Relaxed point defects in YSc2N3 (C2/m)

Each is one defect in a periodic cell, named by the atoms that it adds and removes. Nearby atoms may have rearranged, and its site needn't be the most stable one. Unless it was free, the lattice is the bulk crystal's, which may come from another functional.

Sc in place of one N atom (N35Sc25Y12, charge +6), loosely relaxed in r2SCAN:
72
Lattice="8.525 -4.9239 0.0024 8.525 4.9239 0.0024 -3.7856 0 10.7056" pbc="T T T"
N 6.868 -0.076 1.311
N 6.627 -3.328 1.403
N 3.777 -1.613 1.386
N 1.01 0.003 1.359
N 12.364 -0.027 1.387
N 9.489 1.547 1.413
N 3.755 1.561 1.364
N 6.617 3.292 1.383
Sc 8.792 -0.262 1.815
Sc 1.924 -1.625 2.657
Sc 4.702 -0.024 2.687
Sc 1.996 1.433 2.737
Sc 13.304 1.602 2.679
Sc 7.471 1.83 2.738
Sc 4.759 3.269 2.67
Sc 7.598 4.913 2.656
Sc 7.275 -1.894 2.872
Sc 10.91 0.118 2.919
N 8.561 -0.06 3.787
N 8.543 -3.319 3.882
N 11.38 -1.664 3.879
N 2.816 -0.029 3.938
N 5.722 1.59 3.926
N 8.544 3.307 3.944
N 5.659 -1.638 3.967
N 14.151 -0.019 3.972
N 11.48 1.633 4.022
Y 9.479 -1.67 5.306
Y 9.469 1.63 5.337
Y 6.629 -3.346 5.422
Y 3.801 -1.649 5.406
Sc 0.928 -0.047 5.361
Sc 6.608 -0.01 5.415
Y 3.809 1.634 5.358
Y 6.637 3.293 5.354
Sc 12.4 0.005 5.49
N 4.72 -3.358 6.744
N 1.842 -1.597 6.697
N 7.556 -1.599 6.702
N -0.88 -0.013 6.725
N 4.84 0.008 6.681
N 10.474 -0.017 6.726
N 1.854 1.582 6.699
N 7.56 1.563 6.722
N 4.714 3.322 6.741
Sc 2.714 -0.008 7.916
Sc 5.734 1.685 7.923
Sc 5.724 -1.672 7.988
Sc 11.357 -1.625 7.99
Sc 8.56 -0.009 7.969
Sc 0.01 1.574 7.998
Sc 11.346 1.591 8.016
Sc 8.523 3.279 8.031
Sc 5.732 4.892 8.048
N 3.82 -1.62 9.247
N 3.77 1.644 9.181
N 6.661 -3.333 9.307
N 9.498 -1.603 9.336
N 6.552 -0.05 9.328
N 0.918 -0.016 9.293
N 9.516 1.571 9.299
N 6.657 3.297 9.286
N 12.269 0.007 9.358
Sc 4.609 0.096 10.096
Y 4.715 -3.385 10.6
Y 7.694 -1.685 10.599
Y 1.9 -1.674 10.675
Sc -0.924 -0.023 10.701
Sc 10.426 -0.02 10.672
Y 1.898 1.613 10.683
Y 7.596 1.616 10.677
Y 4.757 3.252 10.686

Sc in place of one N atom (N35Sc25Y12, charge +5, atomic moments summing to 0.5 μB), loosely relaxed in r2SCAN:
72
Lattice="8.525 -4.9239 0.0024 8.525 4.9239 0.0024 -3.7856 0 10.7056" pbc="T T T"
N 6.8 -0.057 1.329
N 6.618 -3.342 1.401
N 3.774 -1.612 1.373
N 1.009 -0.003 1.363
N 12.385 -0.021 1.388
N 3.758 1.567 1.364
N 9.489 1.566 1.401
N 6.621 3.3 1.382
Sc 8.716 -0.207 1.853
Sc 1.929 -1.621 2.653
Sc 4.712 -0.027 2.673
Sc 1.983 1.461 2.722
Sc 13.303 1.598 2.676
Sc 4.767 3.27 2.678
Sc 7.599 4.906 2.664
Sc 7.452 1.862 2.751
Sc 7.304 -1.931 2.864
Sc 10.896 0.081 2.884
N 8.523 -0.056 3.838
N 8.537 -3.343 3.91
N 11.417 -1.642 3.917
N 2.819 -0.029 3.93
N 5.717 1.597 3.928
N 8.542 3.31 3.945
N 5.667 -1.645 3.959
N 14.159 -0.016 3.971
N 11.47 1.618 3.998
Y 9.486 -1.675 5.313
Y 9.48 1.627 5.334
Y 6.628 -3.348 5.425
Y 3.801 -1.659 5.393
Sc 0.936 -0.039 5.359
Sc 6.616 -0.017 5.398
Y 3.806 1.625 5.355
Y 6.636 3.291 5.361
Sc 12.391 -0.012 5.475
N 4.718 -3.362 6.741
N 1.846 -1.599 6.695
N 7.565 -1.602 6.7
N -0.88 -0.016 6.726
N 4.838 -0.002 6.674
N 10.476 -0.022 6.721
N 1.857 1.574 6.699
N 7.566 1.567 6.715
N 4.722 3.318 6.74
Sc 2.722 -0.012 7.925
Sc 5.739 1.666 7.918
Sc 5.724 -1.67 7.963
Sc 0.003 -1.64 8.023
Sc 11.361 -1.623 7.998
Sc 8.56 -0.011 7.979
Sc 0.012 1.581 8.007
Sc 11.354 1.588 8.02
Sc 5.723 4.892 8.055
N 3.82 -1.62 9.234
N 3.782 1.628 9.194
N 6.664 -3.332 9.302
N 9.501 -1.612 9.327
N 0.916 -0.019 9.293
N 6.567 -0.039 9.291
N 12.278 -0.003 9.345
N 9.517 1.574 9.304
N 6.665 3.297 9.285
Sc 4.643 0.073 10.107
Y 4.729 -3.355 10.627
Y 7.66 -1.672 10.622
Y 1.902 -1.665 10.679
Sc -0.93 -0.015 10.701
Sc 10.43 -0.021 10.669
Y 1.898 1.621 10.677
Y 7.59 1.618 10.675
Y 4.759 3.259 10.679
